Relaxed structures: P4/mmm BaNb4O6(001) on Im-3m W(100)

5 cells of BaNb4O6(001) on 9 of W(100), with [2-10] along [001]; the film is strained by +1.4% and +1.4% in the plane and −0.9% along its normal. The learned potential PET-MAD placed the film on the substrate, for up to three pairs of terminations. DFT then relaxed up to 6 Å on each side of the interface, with the rest of the substrate held and the rest of the film rigid, and the same atoms of each slab alone.

The interface (10 Ba, 40 Nb, 60 O and 72 W atoms), relaxed in r2SCAN+rVV10:
182
Lattice="9.4765 0 0 0 9.4765 0 0 0 40.32" pbc="T T F"
W 1.586 1.579 6.566
W 4.745 1.579 6.566
W 7.904 1.579 6.566
W 1.586 4.738 6.566
W 4.745 4.738 6.566
W 7.904 4.738 6.566
W 1.586 7.897 6.566
W 4.745 7.897 6.566
W 7.904 7.897 6.566
W 0.002 0.001 7.961
W 3.161 0.001 7.961
W 6.32 0.001 7.961
W 0.002 3.159 7.961
W 3.161 3.159 7.961
W 6.32 3.159 7.961
W 0.002 6.318 7.961
W 3.161 6.318 7.961
W 6.32 6.318 7.961
W 1.58 1.579 9.611
W 4.739 1.579 9.611
W 7.898 1.579 9.611
W 1.58 4.738 9.611
W 4.739 4.738 9.611
W 7.898 4.738 9.611
W 1.58 7.897 9.611
W 4.739 7.897 9.611
W 7.898 7.897 9.611
W 0 0 11.155
W 3.159 0 11.155
W 6.318 0 11.155
W 0 3.159 11.155
W 3.159 3.159 11.155
W 6.318 3.159 11.155
W 0 6.318 11.155
W 3.159 6.318 11.155
W 6.318 6.318 11.155
W 4.73 1.581 12.738
W 4.747 4.738 12.739
W 1.574 7.886 12.749
W 7.903 7.909 12.75
W 1.568 1.568 12.755
W 7.891 1.586 12.76
W 1.585 4.732 12.76
W 7.909 4.75 12.755
W 4.739 7.897 12.757
W 6.298 0.02 14.304
W 9.465 0.002 14.309
W 3.146 3.143 14.285
W 0 3.159 14.318
W 6.331 3.175 14.285
W 0.012 6.316 14.31
W 3.179 6.298 14.303
W 6.343 6.337 14.306
W 3.134 9.457 14.305
W 4.638 1.623 15.858
W 7.854 1.606 15.943
W 1.623 4.712 15.943
W 4.839 4.694 15.86
W 1.597 7.897 15.9
W 4.739 7.898 15.942
W 7.88 7.898 15.902
W 1.532 1.509 15.973
W 7.945 4.811 15.975
W 6.036 0.276 17.414
W 0.001 3.16 17.422
W 3.44 6.046 17.412
W 3.096 2.96 17.452
W 6.383 3.357 17.453
W 0.293 6.363 17.478
W 6.508 6.547 17.515
W 2.968 9.248 17.515
W 9.188 9.435 17.477
Nb 1.097 1.38 19.26
Nb 8.388 4.939 19.262
O 8.733 0.148 19.511
O 5.709 1.165 19.497
O 2.887 2.36 19.5
O 0.004 3.16 19.515
O 6.596 3.963 19.499
O 3.777 5.158 19.499
O 0.751 6.174 19.51
O 7.291 6.76 19.515
O 2.193 9.037 19.516
Nb 4.74 3.165 19.646
Nb 2.821 7.087 19.613
Nb 6.671 8.714 19.61
O 4.745 7.899 19.752
Nb 8.569 0.311 21.584
Nb 5.707 1.244 21.596
Nb 2.86 2.232 21.646
O 7.601 2.2 21.56
Nb 0.004 3.162 21.616
O 1.885 4.123 21.561
Nb 6.625 4.091 21.645
Nb 3.779 5.08 21.599
Nb 0.916 6.011 21.582
O 0.005 7.9 21.595
O 3.8 0.337 21.659
O 5.686 5.987 21.658
Nb 7.569 6.938 21.654
Nb 4.743 7.9 21.726
Nb 1.917 8.862 21.654
Nb 0.944 1.274 23.602
Nb 4.743 3.162 23.597
Nb 8.542 5.05 23.602
Nb 2.831 6.947 23.614
Nb 6.655 8.853 23.614
O 8.543 0.315 23.689
O 5.71 1.281 23.702
O 2.835 2.225 23.717
O 0.005 3.162 23.706
O 6.651 4.098 23.717
O 3.776 5.043 23.703
O 0.943 6.009 23.688
O 7.591 6.948 23.724
O 1.895 8.852 23.724
O 4.743 7.901 23.813
Ba 3.796 0.32 25.68
O 0.952 1.266 25.681
Ba 7.587 2.215 25.68
O 4.742 3.161 25.681
Ba 1.901 4.11 25.68
O 8.533 5.056 25.681
Ba 5.692 6.006 25.68
O 2.847 6.952 25.681
Ba 0.006 7.901 25.68
O 6.638 8.847 25.681
O 8.534 0.32 27.642
O 5.691 1.267 27.641
O 2.848 2.215 27.642
O 0.005 3.163 27.641
O 6.639 4.11 27.642
O 3.796 5.058 27.641
O 0.953 6.005 27.642
O 7.587 6.953 27.641
O 4.743 7.901 27.642
O 1.901 8.849 27.641
Nb 0.952 1.267 27.743
Nb 4.743 3.163 27.743
Nb 8.534 5.058 27.743
Nb 2.848 6.953 27.743
Nb 6.638 8.848 27.743
Nb 8.532 0.321 29.736
Nb 5.69 1.27 29.736
Nb 2.846 2.216 29.736
Nb 0.004 3.166 29.736
Nb 6.637 4.111 29.736
Nb 3.795 5.061 29.736
Nb 0.951 6.006 29.736
Nb 7.585 6.956 29.736
Nb 4.741 7.902 29.736
Nb 1.899 8.852 29.736
O 3.793 0.318 29.762
O 7.583 2.214 29.762
O 1.897 4.109 29.762
O 5.688 6.004 29.762
O 0.002 7.9 29.762
Nb 0.953 1.269 31.755
Nb 4.743 3.164 31.755
Nb 8.534 5.06 31.755
Nb 2.848 6.955 31.755
Nb 6.639 8.85 31.755
O 8.53 0.322 31.858
O 5.69 1.268 31.858
O 2.844 2.217 31.858
O 0.004 3.164 31.858
O 6.635 4.113 31.858
O 3.795 5.059 31.858
O 0.949 6.008 31.858
O 7.585 6.955 31.858
O 4.739 7.903 31.858
O 1.899 8.85 31.858
Ba 3.797 0.324 33.645
Ba 7.588 2.219 33.645
Ba 1.902 4.114 33.645
Ba 5.692 6.01 33.645
Ba 0.006 7.905 33.645
O 0.945 1.263 33.775
O 4.735 3.159 33.775
O 8.526 5.054 33.775
O 2.84 6.949 33.775
O 6.631 8.844 33.775

The strained slab of P4/mmm BaNb4O6(001) alone (10 Ba, 40 Nb and 60 O atoms), relaxed in r2SCAN+rVV10:
110
Lattice="9.4765 0 0 0 9.4765 0 0 0 28" pbc="T T F"
O 8.535 0.32 6.898
O 5.693 1.268 6.898
O 2.849 2.215 6.898
O 0.006 3.163 6.898
O 6.64 4.11 6.898
O 3.797 5.058 6.898
O 0.954 6.005 6.898
O 7.588 6.953 6.898
O 4.744 7.901 6.898
O 1.903 8.849 6.898
Nb 0.955 1.268 7.005
Nb 4.746 3.163 7.006
Nb 8.536 5.058 7.006
Nb 2.85 6.953 7.005
Nb 6.641 8.849 7.006
Nb 8.535 0.32 8.938
Nb 5.692 1.268 8.938
Nb 2.849 2.215 8.938
Nb 0.007 3.163 8.938
Nb 6.64 4.11 8.938
Nb 3.796 5.059 8.938
Nb 0.955 6.006 8.938
Nb 7.587 6.954 8.938
Nb 4.744 7.901 8.938
Nb 1.902 8.849 8.938
O 3.797 0.32 9.002
O 7.588 2.215 9.001
O 1.902 4.111 9.002
O 5.693 6.006 9.002
O 0.007 7.901 9.002
Nb 0.954 1.268 10.975
Nb 4.745 3.163 10.975
Nb 8.535 5.058 10.975
Nb 2.849 6.953 10.975
Nb 6.64 8.849 10.975
O 8.536 0.32 11.067
O 5.693 1.268 11.067
O 2.849 2.215 11.067
O 0.007 3.163 11.067
O 6.64 4.111 11.067
O 3.798 5.058 11.067
O 0.954 6.006 11.067
O 7.588 6.954 11.067
O 4.745 7.901 11.067
O 1.902 8.849 11.067
Ba 3.798 0.321 13.02
O 0.953 1.266 13.021
Ba 7.589 2.216 13.02
O 4.744 3.162 13.021
Ba 1.903 4.111 13.02
O 8.534 5.057 13.021
Ba 5.693 6.006 13.02
O 2.849 6.952 13.021
Ba 0.007 7.902 13.02
O 6.639 8.848 13.021
O 8.536 0.32 14.982
O 5.693 1.268 14.98
O 2.85 2.216 14.982
O 0.007 3.163 14.98
O 6.64 4.111 14.982
O 3.798 5.059 14.98
O 0.954 6.006 14.982
O 7.588 6.954 14.98
O 4.745 7.902 14.982
O 1.902 8.849 14.98
Nb 0.954 1.268 15.083
Nb 4.744 3.163 15.083
Nb 8.535 5.059 15.083
Nb 2.849 6.954 15.083
Nb 6.64 8.849 15.083
O 3.794 0.319 17.102
Nb 8.534 0.321 17.076
Nb 5.691 1.271 17.075
Nb 2.848 2.217 17.076
O 7.585 2.215 17.102
Nb 0.005 3.167 17.075
O 1.899 4.11 17.102
Nb 6.638 4.112 17.076
Nb 3.796 5.062 17.075
Nb 0.952 6.007 17.076
O 5.689 6.005 17.102
Nb 7.587 6.957 17.075
O 0.003 7.9 17.102
Nb 4.743 7.903 17.076
Nb 1.901 8.852 17.075
Nb 0.954 1.27 19.095
Nb 4.745 3.165 19.095
Nb 8.535 5.061 19.095
Nb 2.849 6.956 19.095
Nb 6.64 8.851 19.095
O 8.531 0.323 19.198
O 5.691 1.269 19.198
O 2.845 2.218 19.198
O 0.006 3.165 19.198
O 6.636 4.114 19.198
O 3.796 5.06 19.198
O 0.95 6.009 19.198
O 7.587 6.955 19.198
O 4.741 7.904 19.198
O 1.901 8.851 19.198
Ba 3.799 0.325 20.985
Ba 7.589 2.22 20.985
Ba 1.903 4.115 20.985
Ba 5.694 6.011 20.985
Ba 0.008 7.906 20.985
O 0.946 1.264 21.114
O 4.737 3.159 21.114
O 8.527 5.055 21.114
O 2.841 6.95 21.114
O 6.632 8.845 21.114

The interface (10 Ba, 40 Nb, 60 O and 72 W atoms), relaxed in r2SCAN+rVV10:
182
Lattice="9.4765 0 0 0 9.4765 0 0 0 40.96" pbc="T T F"
W 1.586 1.579 6.734
W 4.745 1.579 6.734
W 7.904 1.579 6.734
W 1.586 4.738 6.734
W 4.745 4.738 6.734
W 7.904 4.738 6.734
W 1.586 7.897 6.734
W 4.745 7.897 6.734
W 7.904 7.897 6.734
W 0.002 0.001 8.129
W 3.161 0.001 8.129
W 6.32 0.001 8.129
W 0.002 3.159 8.129
W 3.161 3.159 8.129
W 6.32 3.159 8.129
W 0.002 6.318 8.129
W 3.161 6.318 8.129
W 6.32 6.318 8.129
W 1.58 1.579 9.779
W 4.739 1.579 9.779
W 7.898 1.579 9.779
W 1.58 4.738 9.779
W 4.739 4.738 9.779
W 7.898 4.738 9.779
W 1.58 7.897 9.779
W 4.739 7.897 9.779
W 7.898 7.897 9.779
W 0 0 11.323
W 3.159 0 11.323
W 6.318 0 11.323
W 0 3.159 11.323
W 3.159 3.159 11.323
W 6.318 3.159 11.323
W 0 6.318 11.323
W 3.159 6.318 11.323
W 6.318 6.318 11.323
W 1.573 1.579 12.922
W 4.741 1.579 12.902
W 7.899 1.57 12.933
W 1.57 4.738 12.912
W 4.741 4.743 12.911
W 7.898 4.741 12.921
W 1.578 7.9 12.922
W 4.738 7.903 12.92
W 7.903 7.905 12.933
W 6.334 3.159 14.444
W 0.023 0.003 14.516
W 3.151 0.007 14.472
W 9.447 3.141 14.491
W 3.14 3.168 14.451
W 3.164 6.298 14.454
W 6.329 6.343 14.486
W 9.47 6.32 14.456
W 6.318 9.46 14.489
W 4.715 1.615 15.983
W 1.552 4.702 16.047
W 7.903 1.51 16.132
W 1.556 1.631 16.137
W 4.762 4.766 16.063
W 7.865 4.754 16.098
W 1.656 7.86 16.07
W 4.71 7.86 16.101
W 7.925 7.953 16.146
W 6.324 3.022 17.389
W 0.013 6.326 17.403
W 5.897 -0.001 17.617
W 3.192 0.231 17.555
W 3.292 3.33 17.566
W 3.046 5.961 17.626
W 6.462 6.567 17.745
W 9.155 3.148 17.757
W 0.481 9.251 17.79
O 4.638 0.382 19.218
O 3.115 4.72 19.378
O 8.857 3.082 19.693
O 6.573 6.584 19.719
O 0.697 8.925 19.748
Ba 7.593 0.11 20.137
Ba 5.688 3.996 20.122
Ba 1.887 1.983 20.212
Ba 9.462 5.78 20.154
Ba 3.809 7.626 20.164
O 2.855 0.091 21.827
O 6.639 2.001 21.795
O 3.822 2.933 21.819
O 0.979 3.918 21.846
O 7.608 4.844 21.842
O 4.748 5.77 21.845
O 1.89 6.734 21.811
O 8.518 7.692 21.827
O 5.692 8.62 21.829
O 9.46 1.071 21.859
Nb 8.561 2.968 21.942
Nb 6.644 6.721 21.949
Nb 0.918 8.659 21.929
Nb 4.753 1.018 21.963
Nb 2.868 4.834 21.958
Nb 2.861 0.104 23.928
O 7.588 0.105 23.91
Nb 0.011 1.049 23.941
O 1.906 1.998 23.901
Nb 6.635 1.997 23.92
Nb 3.802 2.942 23.925
Nb 0.962 3.897 23.937
O 5.698 3.891 23.909
Nb 7.593 4.841 23.938
O 0.01 5.792 23.91
Nb 4.737 5.78 23.939
Nb 1.907 6.728 23.925
O 3.799 7.681 23.904
Nb 8.543 7.69 23.933
Nb 5.688 8.647 23.932
Nb 4.748 1.05 25.921
Nb 8.539 2.945 25.921
Nb 2.853 4.84 25.921
Nb 6.643 6.736 25.921
Nb 0.957 8.631 25.921
O 2.851 0.104 26.021
O 0.011 1.05 26.022
O 6.642 1.999 26.021
O 3.801 2.945 26.022
O 0.956 3.894 26.021
O 7.592 4.84 26.022
O 4.746 5.79 26.021
O 1.906 6.736 26.022
O 8.537 7.685 26.021
O 5.697 8.631 26.022
Ba 7.592 0.102 27.983
O 4.747 1.048 27.984
Ba 1.906 1.998 27.983
O 8.538 2.944 27.984
Ba 5.696 3.893 27.983
O 2.852 4.839 27.984
Ba 0.011 5.788 27.983
O 6.643 6.734 27.984
Ba 3.801 7.684 27.983
O 0.957 8.63 27.984
O 2.854 0.1 29.929
O 0.009 1.051 29.928
O 6.644 1.995 29.929
O 3.8 2.946 29.928
O 0.958 3.89 29.929
O 7.591 4.841 29.928
O 4.749 5.785 29.929
O 1.905 6.737 29.928
O 8.54 7.681 29.929
O 5.695 8.632 29.928
Nb 4.749 1.05 30.017
Nb 8.539 2.946 30.017
Nb 2.853 4.841 30.017
Nb 6.644 6.736 30.017
Nb 0.958 8.632 30.017
O 7.59 0.101 31.985
O 1.904 1.997 31.985
O 5.695 3.892 31.985
O 0.009 5.787 31.985
O 3.8 7.683 31.985
Nb 2.853 0.104 32.075
Nb 0.014 1.044 32.073
Nb 6.644 1.999 32.075
Nb 3.805 2.94 32.073
Nb 0.958 3.894 32.075
Nb 7.596 4.835 32.073
Nb 4.749 5.789 32.075
Nb 1.91 6.73 32.073
Nb 8.539 7.685 32.075
Nb 5.7 8.626 32.073
Nb 4.753 1.058 33.992
Nb 8.543 2.953 33.992
Nb 2.858 4.848 33.992
Nb 6.648 6.743 33.992
Nb 0.962 8.639 33.992
O 2.85 0.104 34.116
O 0.011 1.052 34.118
O 6.641 1.999 34.116
O 3.801 2.948 34.118
O 0.955 3.894 34.116
O 7.592 4.843 34.118
O 4.745 5.789 34.116
O 1.906 6.738 34.118
O 8.536 7.685 34.116
O 5.697 8.634 34.118

The strained slab of P4/mmm BaNb4O6(001) alone (10 Ba, 40 Nb and 60 O atoms), relaxed in r2SCAN+rVV10:
110
Lattice="9.4765 0 0 0 9.4765 0 0 0 28" pbc="T T F"
O 4.782 1.128 6.871
O 8.573 3.024 6.871
O 2.887 4.918 6.871
O 6.676 6.813 6.871
O 0.99 8.708 6.871
Ba 7.623 0.176 7.04
Ba 1.937 2.073 7.04
Ba 5.727 3.967 7.04
Ba 0.041 5.862 7.04
Ba 3.832 7.756 7.04
O 2.886 0.178 8.804
O 0.042 1.125 8.804
O 6.676 2.073 8.804
O 3.833 3.021 8.804
O 0.99 3.968 8.804
O 7.624 4.916 8.804
O 4.781 5.864 8.804
O 1.938 6.811 8.804
O 8.571 7.759 8.804
O 5.728 8.707 8.804
Nb 4.781 1.125 8.881
Nb 8.572 3.021 8.881
Nb 2.886 4.916 8.881
Nb 6.676 6.811 8.881
Nb 0.99 8.707 8.88
Nb 2.886 0.177 10.926
O 7.624 0.178 10.906
Nb 0.043 1.126 10.926
O 1.938 2.073 10.906
Nb 6.676 2.073 10.926
Nb 3.833 3.021 10.926
Nb 0.99 3.968 10.926
O 5.729 3.968 10.906
Nb 7.624 4.916 10.926
O 0.043 5.864 10.906
Nb 4.781 5.864 10.926
Nb 1.938 6.811 10.926
O 3.833 7.759 10.906
Nb 8.572 7.759 10.926
Nb 5.729 8.707 10.926
Nb 4.781 1.125 12.918
Nb 8.572 3.02 12.918
Nb 2.886 4.916 12.918
Nb 6.676 6.811 12.918
Nb 0.99 8.706 12.918
O 2.884 0.179 13.019
O 0.044 1.125 13.02
O 6.675 2.074 13.019
O 3.834 3.021 13.02
O 0.989 3.97 13.019
O 7.625 4.916 13.02
O 4.779 5.865 13.019
O 1.939 6.811 13.02
O 8.57 7.76 13.019
O 5.73 8.706 13.02
Ba 7.625 0.178 14.98
O 4.78 1.124 14.981
Ba 1.939 2.073 14.98
O 8.571 3.019 14.981
Ba 5.729 3.968 14.98
O 2.885 4.914 14.981
Ba 0.044 5.864 14.98
O 6.676 6.809 14.981
Ba 3.834 7.759 14.98
O 0.99 8.705 14.981
O 2.887 0.175 16.926
O 0.042 1.126 16.925
O 6.677 2.07 16.926
O 3.833 3.021 16.925
O 0.992 3.966 16.926
O 7.624 4.917 16.925
O 4.782 5.861 16.926
O 1.938 6.812 16.925
O 8.573 7.756 16.926
O 5.728 8.707 16.925
Nb 4.782 1.126 17.014
Nb 8.572 3.021 17.014
Nb 2.887 4.916 17.014
Nb 6.677 6.812 17.014
Nb 0.991 8.707 17.014
O 7.623 0.177 18.982
O 1.937 2.072 18.982
O 5.728 3.967 18.982
O 0.042 5.863 18.982
O 3.833 7.758 18.982
Nb 2.886 0.179 19.072
Nb 0.047 1.12 19.07
Nb 6.677 2.074 19.072
Nb 3.838 3.015 19.07
Nb 0.991 3.969 19.072
Nb 7.629 4.91 19.07
Nb 4.782 5.865 19.072
Nb 1.943 6.806 19.07
Nb 8.572 7.76 19.072
Nb 5.733 8.701 19.07
Nb 4.786 1.133 20.989
Nb 8.577 3.028 20.989
Nb 2.891 4.923 20.989
Nb 6.681 6.819 20.989
Nb 0.995 8.714 20.989
O 2.883 0.179 21.114
O 0.044 1.128 21.115
O 6.674 2.074 21.114
O 3.835 3.023 21.115
O 0.988 3.969 21.114
O 7.625 4.918 21.115
O 4.778 5.865 21.114
O 1.939 6.814 21.115
O 8.569 7.76 21.114
O 5.73 8.709 21.115
